Relaxed structures from a DFT study of these cases:
- Hf in place of one Si atom in the top plane of the Si-terminated TaSi2(10-12) surface
- Hf in place of one Si atom 0.4 Å below the Si-terminated TaSi2(10-12) surface
- Hf in place of one Si atom 1.9 Å below the Si-terminated TaSi2(10-12) surface
- Hf in place of one Si atom 4.2 Å below the Si-terminated TaSi2(10-12) surface

They can include metastable forms, forms that only their symmetry keeps from distorting, and reference structures, such as a clean host or a free molecule. Many lattices were held, and may come from another functional. Learned potentials proposed many of the starting structures, and made any amorphous part.

A slab (1 Hf, 51 Si and 24 Ta atoms), relaxed in rev-vdW-DF2 with the first 24 atoms held:
76
Lattice="9.6002 0 0 0 10.607 0 0 0 23.9" pbc="T T F"
Si 1.147 6.573 5.538
Si 5.947 6.573 5.538
Si 3.547 10.157 5.5
Si 8.347 10.157 5.5
Si 2.4 2.47 5.988
Si 7.2 2.47 5.988
Si 3.654 5.536 6.361
Si 8.454 5.536 6.361
Ta 1.2 9.047 6.38
Ta 6 9.047 6.38
Ta 0 1.433 6.81
Ta 4.8 1.433 6.81
Ta 1.2 4.425 7.24
Ta 6 4.425 7.24
Si 3.654 7.937 7.259
Si 8.454 7.937 7.259
Si 2.4 0.395 7.632
Si 7.2 0.395 7.632
Si 3.547 3.315 8.12
Si 8.347 3.315 8.12
Si 1.147 6.899 8.082
Si 5.947 6.899 8.082
Si 0 9.819 8.569
Si 4.8 9.819 8.569
Si 1.253 2.259 8.925
Si 6.055 2.263 8.928
Ta 3.587 5.786 8.977
Ta 8.386 5.789 8.98
Ta 2.39 8.767 9.41
Ta 7.188 8.769 9.413
Ta 3.596 1.159 9.825
Ta 8.397 1.161 9.839
Si 1.245 4.666 9.827
Si 6.039 4.672 9.826
Si 4.787 7.75 10.219
Si 9.59 7.75 10.216
Si 1.132 0.041 10.727
Si 5.932 0.047 10.727
Si 3.553 3.649 10.698
Si 8.355 3.654 10.683
Si 2.383 6.567 11.163
Si 7.176 6.576 11.157
Ta 1.215 2.527 11.534
Ta 6.009 2.534 11.543
Si 3.639 9.627 11.56
Si 8.442 9.642 11.561
Ta 0.002 5.576 11.963
Ta 4.8 5.567 11.98
Si 3.671 1.414 12.416
Ta 1.164 8.51 12.423
Ta 5.963 8.513 12.417
Si 8.476 1.444 12.454
Si 2.363 4.517 12.799
Si 7.181 4.503 12.759
Si 3.495 7.397 13.297
Si 8.341 7.432 13.268
Si 1.163 0.356 13.391
Si 5.984 0.364 13.353
Si 0.013 3.35 13.726
Si 4.823 3.278 13.793
Ta 3.574 9.866 14.133
Ta 8.38 9.891 14.146
Si 5.956 6.435 14.333
Ta 2.423 2.316 14.45
Si 1.164 6.285 14.418
Ta 7.214 2.33 14.516
Ta 3.58 5.218 14.931
Ta 8.331 5.267 14.884
Si 1.203 8.81 15.045
Si 5.988 8.904 15.056
Si 4.875 1.275 15.343
Si 0.035 1.325 15.404
Si 5.951 4.344 15.729
Si 3.886 7.653 15.698
Si 8.541 7.69 15.679
Hf 0.916 3.926 16.133

A slab (1 Hf, 51 Si and 24 Ta atoms), relaxed in rev-vdW-DF2 with the first 24 atoms held:
76
Lattice="9.6002 0 0 0 10.607 0 0 0 23.9" pbc="T T F"
Si 1.147 6.573 5.538
Si 5.947 6.573 5.538
Si 3.547 10.157 5.5
Si 8.347 10.157 5.5
Si 2.4 2.47 5.988
Si 7.2 2.47 5.988
Si 3.654 5.536 6.361
Si 8.454 5.536 6.361
Ta 1.2 9.047 6.38
Ta 6 9.047 6.38
Ta 0 1.433 6.81
Ta 4.8 1.433 6.81
Ta 1.2 4.425 7.24
Ta 6 4.425 7.24
Si 3.654 7.937 7.259
Si 8.454 7.937 7.259
Si 2.4 0.395 7.632
Si 7.2 0.395 7.632
Si 3.547 3.315 8.12
Si 8.347 3.315 8.12
Si 1.147 6.899 8.082
Si 5.947 6.899 8.082
Si 0 9.819 8.569
Si 4.8 9.819 8.569
Si 1.254 2.266 8.926
Si 6.051 2.265 8.925
Ta 3.59 5.79 8.978
Ta 8.388 5.79 8.978
Ta 2.388 8.77 9.412
Ta 7.193 8.767 9.414
Ta 3.597 1.16 9.819
Ta 8.398 1.162 9.83
Si 1.243 4.674 9.825
Si 6.041 4.674 9.827
Si 4.79 7.752 10.218
Si 9.597 7.75 10.233
Si 5.935 0.047 10.719
Si 1.136 0.051 10.729
Si 8.346 3.65 10.687
Si 3.549 3.654 10.691
Si 2.37 6.583 11.161
Si 7.186 6.569 11.16
Ta 1.203 2.54 11.534
Ta 6.011 2.538 11.542
Si 3.644 9.629 11.556
Si 8.453 9.631 11.559
Ta 0 5.55 11.976
Ta 4.8 5.565 11.983
Si 3.666 1.414 12.395
Si 8.457 1.43 12.435
Ta 1.178 8.532 12.447
Ta 5.974 8.506 12.409
Si 2.371 4.529 12.781
Si 7.188 4.514 12.784
Si 5.931 0.351 13.347
Si 3.509 7.423 13.29
Si 8.327 7.398 13.301
Si 1.127 0.388 13.368
Si 4.807 3.288 13.783
Si 9.597 3.251 13.76
Ta 3.54 9.891 14.142
Ta 8.319 9.889 14.124
Si 1.178 6.396 14.316
Si 5.995 6.426 14.308
Ta 2.445 2.337 14.423
Ta 7.174 2.303 14.468
Ta 3.595 5.248 14.921
Ta 8.412 5.203 14.939
Si 5.982 8.897 15.054
Si 1.128 9.126 15.149
Si 4.841 1.308 15.336
Hf 0.143 1.319 15.726
Si 1.193 4.237 15.737
Si 5.957 4.341 15.713
Si 3.86 7.682 15.685
Si 8.764 7.651 15.683

A slab (1 Hf, 51 Si and 24 Ta atoms), relaxed in rev-vdW-DF2 with the first 24 atoms held:
76
Lattice="9.6002 0 0 0 10.607 0 0 0 23.9" pbc="T T F"
Si 1.147 6.573 5.538
Si 5.947 6.573 5.538
Si 3.547 10.157 5.5
Si 8.347 10.157 5.5
Si 2.4 2.47 5.988
Si 7.2 2.47 5.988
Si 3.654 5.536 6.361
Si 8.454 5.536 6.361
Ta 1.2 9.047 6.38
Ta 6 9.047 6.38
Ta 0 1.433 6.81
Ta 4.8 1.433 6.81
Ta 1.2 4.425 7.24
Ta 6 4.425 7.24
Si 3.654 7.937 7.259
Si 8.454 7.937 7.259
Si 2.4 0.395 7.632
Si 7.2 0.395 7.632
Si 3.547 3.315 8.12
Si 8.347 3.315 8.12
Si 1.147 6.899 8.082
Si 5.947 6.899 8.082
Si 0 9.819 8.569
Si 4.8 9.819 8.569
Si 1.252 2.258 8.892
Si 6.058 2.27 8.939
Ta 3.598 5.785 8.979
Ta 8.392 5.78 8.989
Ta 2.388 8.77 9.411
Ta 7.187 8.776 9.412
Ta 3.586 1.165 9.836
Ta 8.391 1.156 9.817
Si 1.256 4.664 9.825
Si 6.053 4.674 9.837
Si 4.788 7.758 10.216
Si 9.586 7.757 10.214
Si 1.115 0.021 10.728
Si 5.921 0.06 10.722
Si 3.568 3.656 10.691
Si 8.386 3.632 10.758
Si 2.397 6.583 11.157
Si 7.17 6.576 11.166
Ta 1.264 2.479 11.459
Si 3.64 9.644 11.548
Ta 5.997 2.556 11.563
Si 8.436 9.635 11.57
Ta -0.001 5.66 11.932
Ta 4.806 5.561 11.99
Si 8.41 1.409 12.409
Ta 1.163 8.52 12.437
Ta 5.957 8.517 12.411
Si 3.654 1.45 12.461
Si 2.376 4.514 12.768
Si 7.19 4.54 12.884
Si 5.955 0.344 13.346
Si 3.509 7.415 13.294
Si 8.285 7.42 13.338
Si 1.154 0.419 13.395
Si 4.791 3.314 13.806
Hf 0.021 3.421 13.752
Ta 3.552 9.874 14.117
Ta 8.357 9.889 14.15
Si 1.139 6.395 14.328
Si 5.961 6.441 14.339
Ta 7.153 2.262 14.547
Ta 2.462 2.312 14.629
Ta 3.565 5.274 14.953
Ta 8.337 5.368 15.124
Si 5.98 8.928 15.056
Si 1.221 8.962 15.059
Si 0.004 1.258 15.413
Si 4.814 1.272 15.352
Si 5.909 4.361 15.75
Si 3.915 7.707 15.701
Si 8.719 7.787 15.735
Si 1.238 4.479 15.922

A slab (1 Hf, 51 Si and 24 Ta atoms), relaxed in rev-vdW-DF2 with the first 24 atoms held:
76
Lattice="9.6002 0 0 0 10.607 0 0 0 23.9" pbc="T T F"
Si 1.147 6.573 5.538
Si 5.947 6.573 5.538
Si 3.547 10.157 5.5
Si 8.347 10.157 5.5
Si 2.4 2.47 5.988
Si 7.2 2.47 5.988
Si 3.654 5.536 6.361
Si 8.454 5.536 6.361
Ta 1.2 9.047 6.38
Ta 6 9.047 6.38
Ta 0 1.433 6.81
Ta 4.8 1.433 6.81
Ta 1.2 4.425 7.24
Ta 6 4.425 7.24
Si 3.654 7.937 7.259
Si 8.454 7.937 7.259
Si 2.4 0.395 7.632
Si 7.2 0.395 7.632
Si 3.547 3.315 8.12
Si 8.347 3.315 8.12
Si 1.147 6.899 8.082
Si 5.947 6.899 8.082
Si 0 9.819 8.569
Si 4.8 9.819 8.569
Si 1.254 2.27 8.939
Si 6.048 2.269 8.944
Ta 3.587 5.785 8.974
Ta 8.384 5.78 8.967
Ta 7.156 8.757 9.306
Ta 2.393 8.784 9.402
Ta 3.595 1.163 9.839
Ta 8.386 1.22 9.839
Si 1.238 4.671 9.839
Si 6.046 4.685 9.835
Si 0.021 7.736 10.197
Si 4.783 7.756 10.215
Si 5.937 0.033 10.72
Si 1.133 0.07 10.732
Si 3.559 3.665 10.711
Si 8.35 3.693 10.726
Si 2.387 6.558 11.137
Si 7.203 6.656 11.15
Si 3.629 9.658 11.549
Ta 1.225 2.563 11.571
Ta 6.013 2.556 11.57
Hf 8.331 9.59 11.701
Ta 4.816 5.586 11.989
Ta 9.598 5.606 12
Si 3.681 1.442 12.45
Ta 1.236 8.474 12.445
Si 8.451 1.565 12.483
Ta 5.853 8.481 12.506
Si 2.381 4.532 12.8
Si 7.175 4.546 12.817
Si 3.492 7.402 13.316
Si 1.126 0.323 13.418
Si 6.041 0.353 13.405
Si 8.307 7.464 13.407
Si 0.004 3.314 13.835
Si 4.798 3.297 13.823
Ta 3.569 9.892 14.124
Si 1.185 6.442 14.344
Si 5.976 6.443 14.363
Ta 2.391 2.33 14.482
Ta 7.178 2.374 14.55
Ta 8.379 9.928 14.464
Ta 3.588 5.263 14.94
Ta 8.402 5.283 14.95
Si 1.252 8.887 15.117
Si 5.952 8.931 15.169
Si 4.853 1.28 15.348
Si 0.074 1.343 15.406
Si 1.192 4.374 15.735
Si 5.955 4.382 15.748
Si 3.903 7.704 15.723
Si 8.718 7.68 15.815
